Relaxed surfaces of LiGaPd2 (P4/mmm)

Miller indices refer to the conventional cell with roughly a = 4.1 Å, c = 3.3 Å. A slab's termination, or an adsorbate's site, needn't be the most stable one. Unless it was free, the lattice is the bulk crystal's, which may come from another functional.

A (111) slab (4 Ga, 4 Li and 8 Pd atoms), relaxed in RPBE:
16
Lattice="5.3411 0 0 2.1074 4.9077 0 0 0 20.9117" pbc="T T F"
Li 7.222 4.759 6.77
Ga 3.544 2.335 7.106
Pd 6.175 2.303 7.286
Pd 4.553 4.765 7.286
Pd 4.27 1.006 9.299
Pd 2.609 3.527 9.299
Ga 1.588 1.046 9.395
Li 5.277 3.477 9.44
Li 3.297 2.173 11.472
Ga 6.987 4.603 11.517
Pd 5.965 2.123 11.613
Pd 4.305 4.644 11.613
Pd 4.022 0.885 13.625
Pd 2.4 3.346 13.625
Ga 5.031 3.315 13.806
Li 1.353 0.891 14.142

A (111) slab with H added as an adsorbate (12 Ga, 1 H, 12 Li and 24 Pd atoms), relaxed in RPBE with the first 24 atoms held:
49
Lattice="7.4485 4.9077 0 -1.1262 9.8155 0 0 0 20.9117" pbc="T T F"
Li 1.881 4.759 5.52
Li 7.222 4.759 5.52
Li 3.988 9.666 5.52
Ga 3.544 2.335 5.856
Ga 0.31 7.243 5.856
Ga 5.652 7.243 5.856
Pd 0.834 2.303 6.036
Pd 4.553 4.765 6.036
Pd 2.941 7.211 6.036
Pd 1.319 9.673 6.036
Pd 6.66 9.673 6.036
Pd 5.049 12.119 6.036
Pd 2.609 3.527 8.049
Pd 1.037 5.914 8.049
Pd 6.378 5.914 8.049
Pd -0.624 8.435 8.049
Pd 4.717 8.435 8.049
Pd 3.144 10.822 8.049
Ga 1.588 1.046 8.145
Ga 3.696 5.954 8.145
Ga 5.803 10.862 8.145
Li -0.064 3.477 8.19
Li 5.277 3.477 8.19
Li 2.044 8.385 8.19
Li 3.34 2.212 10.222
Li 0.105 7.108 10.248
Li 5.457 7.104 10.222
Ga 1.682 4.646 10.286
Ga 3.798 9.541 10.275
Ga 5.914 14.436 10.286
Pd 0.677 2.166 10.358
Pd 4.365 4.675 10.358
Pd 2.778 7.054 10.362
Pd 1.111 9.585 10.362
Pd 6.463 9.578 10.362
Pd 4.884 11.975 10.362
Pd 2.49 3.427 12.379
Pd 6.239 5.843 12.379
Pd 4.628 8.311 12.375
Pd 2.996 10.789 12.375
Pd 0.883 5.902 12.452
Pd -0.695 8.298 12.452
Ga 1.967 8.334 12.528
Ga -0.196 3.381 12.573
Ga 5.137 3.394 12.573
Li 1.456 0.973 12.907
Li 3.576 5.861 12.907
Li 5.649 10.76 12.942
H -0.212 6.899 13.463

A (111) slab with H added as an adsorbate (12 Ga, 1 H, 12 Li and 24 Pd atoms), relaxed in RPBE with the first 24 atoms held:
49
Lattice="7.4485 4.9077 0 -1.1262 9.8155 0 0 0 20.9117" pbc="T T F"
Li 1.881 4.759 5.52
Li 7.222 4.759 5.52
Li 3.988 9.666 5.52
Ga 3.544 2.335 5.856
Ga 0.31 7.243 5.856
Ga 5.652 7.243 5.856
Pd 0.834 2.303 6.036
Pd 4.553 4.765 6.036
Pd 2.941 7.211 6.036
Pd 1.319 9.673 6.036
Pd 6.66 9.673 6.036
Pd 5.049 12.119 6.036
Pd 2.609 3.527 8.049
Pd 1.037 5.914 8.049
Pd 6.378 5.914 8.049
Pd -0.624 8.435 8.049
Pd 4.717 8.435 8.049
Pd 3.144 10.822 8.049
Ga 1.588 1.046 8.145
Ga 3.696 5.954 8.145
Ga 5.803 10.862 8.145
Li -0.064 3.477 8.19
Li 5.277 3.477 8.19
Li 2.044 8.385 8.19
Li 3.27 2.162 10.226
Li 0.043 7.059 10.226
Li 5.379 7.063 10.231
Ga 1.612 4.581 10.302
Ga 3.721 9.501 10.27
Ga 5.838 14.393 10.27
Pd 0.609 2.107 10.372
Pd 4.273 4.623 10.36
Pd 2.7 7.01 10.36
Pd 1.041 9.532 10.37
Pd 6.392 9.543 10.372
Pd 4.809 11.919 10.37
Pd 6.074 5.735 12.376
Pd -0.875 8.185 12.375
Pd 4.433 8.226 12.376
Pd 2.816 10.689 12.375
Pd 2.332 3.33 12.483
Pd 0.746 5.736 12.483
Ga 7.031 8.152 12.544
Ga 1.738 8.19 12.58
Ga 3.851 13.089 12.58
Li 3.433 5.781 12.94
Li 0.163 10.648 12.916
Li 5.489 10.671 12.916
H 1.843 4.733 13.463

A (111) slab with H added as an adsorbate (12 Ga, 1 H, 12 Li and 24 Pd atoms), relaxed in RPBE with the first 24 atoms held:
49
Lattice="7.4485 4.9077 0 -1.1262 9.8155 0 0 0 20.9117" pbc="T T F"
Li 1.881 4.759 5.52
Li 7.222 4.759 5.52
Li 3.988 9.666 5.52
Ga 3.544 2.335 5.856
Ga 0.31 7.243 5.856
Ga 5.652 7.243 5.856
Pd 0.834 2.303 6.036
Pd 4.553 4.765 6.036
Pd 2.941 7.211 6.036
Pd 1.319 9.673 6.036
Pd 6.66 9.673 6.036
Pd 5.049 12.119 6.036
Pd 2.609 3.527 8.049
Pd 1.037 5.914 8.049
Pd 6.378 5.914 8.049
Pd -0.624 8.435 8.049
Pd 4.717 8.435 8.049
Pd 3.144 10.822 8.049
Ga 1.588 1.046 8.145
Ga 3.696 5.954 8.145
Ga 5.803 10.862 8.145
Li -0.064 3.477 8.19
Li 5.277 3.477 8.19
Li 2.044 8.385 8.19
Li 3.29 2.169 10.227
Li 0.048 7.079 10.231
Li 5.398 7.085 10.228
Pd 0.62 2.131 10.346
Ga 1.649 4.604 10.268
Ga 6.985 4.604 10.286
Ga 3.734 9.511 10.283
Pd 4.333 4.656 10.39
Pd 2.718 7.021 10.382
Pd 6.4 9.535 10.366
Pd 1.048 9.55 10.379
Pd 4.823 11.932 10.362
Pd 2.365 3.34 12.366
Pd 0.757 5.775 12.389
Pd 6.059 5.76 12.445
Pd -0.873 8.223 12.392
Pd 4.462 8.25 12.378
Pd 2.832 10.69 12.392
Ga -0.334 3.31 12.562
Ga 1.751 8.207 12.583
Ga 3.86 13.092 12.584
Li 3.408 5.787 12.931
Li 5.524 10.686 12.88
Li 1.26 0.894 12.959
H 6.859 6.549 13.707

A (111) slab with S added as an adsorbate (12 Ga, 12 Li, 24 Pd and 1 S atoms), relaxed in RPBE with the first 24 atoms held:
49
Lattice="7.4485 4.9077 0 -1.1262 9.8155 0 0 0 20.9117" pbc="T T F"
Li 1.881 4.759 5.52
Li 7.222 4.759 5.52
Li 3.988 9.666 5.52
Ga 3.544 2.335 5.856
Ga 0.31 7.243 5.856
Ga 5.652 7.243 5.856
Pd 0.834 2.303 6.036
Pd 4.553 4.765 6.036
Pd 2.941 7.211 6.036
Pd 1.319 9.673 6.036
Pd 6.66 9.673 6.036
Pd 5.049 12.119 6.036
Pd 2.609 3.527 8.049
Pd 1.037 5.914 8.049
Pd 6.378 5.914 8.049
Pd -0.624 8.435 8.049
Pd 4.717 8.435 8.049
Pd 3.144 10.822 8.049
Ga 1.588 1.046 8.145
Ga 3.696 5.954 8.145
Ga 5.803 10.862 8.145
Li -0.064 3.477 8.19
Li 5.277 3.477 8.19
Li 2.044 8.385 8.19
Li 3.286 2.176 10.201
Li 5.403 7.068 10.201
Ga 3.782 9.53 10.24
Ga 1.647 4.608 10.279
Li 0.068 7.083 10.289
Pd 6.439 9.541 10.349
Pd 4.84 11.967 10.349
Ga 5.865 14.419 10.279
Pd 0.622 2.1 10.354
Pd 4.283 4.651 10.354
Pd 2.72 7.051 10.399
Pd 1.085 9.532 10.399
Pd 4.562 8.278 12.338
Pd 2.939 10.741 12.338
Pd 2.384 3.293 12.368
Pd 0.703 5.677 12.447
Pd 6.074 5.799 12.368
Pd 6.475 13.129 12.447
Ga -0.305 3.261 12.568
Ga 4.983 3.341 12.568
Ga 1.981 8.344 12.587
Li 3.394 5.801 12.919
Li 0.202 10.645 12.919
Li 5.57 10.709 13.059
S 0.572 7.415 14.162
